Relaxed structures: P63/mmc Ti2AlN(0001) on R3m InSe(0001)

7 cells of Ti2AlN(0001) on 4 of InSe(0001), with [1-540] along [1-210]; the film is strained by +2.2% and +2.2% in the plane and −1.1% along its normal. The learned potential PET-MAD placed the film on the substrate, for up to three pairs of terminations. DFT then relaxed up to 6 Å on each side of the interface, with the rest of the substrate held and the rest of the film rigid, and the same atoms of each slab alone.

The strained slab of P63/mmc Ti2AlN(0001) alone (14 Al, 14 N and 28 Ti atoms), relaxed in r2SCAN+rVV10:
56
Lattice="8.044 0 0 -4.022 6.9663 0 0 0 25.6" pbc="T T F"
Ti 7.214 0.19 7.213
Ti 2.043 1.185 7.213
Ti 4.916 2.18 7.213
Ti -0.256 3.175 7.213
Ti 2.617 4.17 7.213
Ti -2.554 5.165 7.213
Ti 0.319 6.16 7.213
N 3.777 0.85 8.312
N 6.649 1.845 8.312
N 1.478 2.84 8.312
N 4.351 3.835 8.312
N -0.82 4.83 8.312
N 2.053 5.825 8.312
N -3.118 6.821 8.312
Ti 5.506 0.518 9.459
Ti 0.335 1.513 9.459
Ti 3.208 2.509 9.459
Ti -1.963 3.504 9.459
Ti 0.91 4.499 9.459
Ti 3.783 5.494 9.459
Ti -1.388 6.489 9.459
Al 7.227 0.179 11.682
Al 2.056 1.175 11.682
Al 4.929 2.17 11.682
Al -0.242 3.165 11.682
Al 2.631 4.16 11.682
Al -2.54 5.155 11.682
Al 0.332 6.15 11.682
Ti 5.502 0.509 13.871
Ti 0.331 1.504 13.871
Ti 3.204 2.499 13.871
Ti -1.967 3.494 13.871
Ti 0.906 4.49 13.871
Ti 3.778 5.485 13.871
Ti -1.393 6.48 13.871
N 3.779 0.841 15.001
N 6.652 1.836 15.001
N 1.481 2.831 15.001
N 4.354 3.826 15.001
N -0.818 4.821 15.001
N 2.055 5.816 15.001
N -3.116 6.812 15.001
Ti 7.228 0.174 16.153
Ti 2.056 1.17 16.153
Ti 4.929 2.165 16.153
Ti -0.242 3.16 16.153
Ti 2.631 4.155 16.153
Ti -2.54 5.15 16.153
Ti 0.333 6.146 16.153
Al 5.51 0.503 18.363
Al 0.339 1.499 18.363
Al 3.212 2.494 18.363
Al -1.959 3.489 18.363
Al 0.914 4.484 18.363
Al 3.787 5.479 18.363
Al -1.385 6.474 18.363
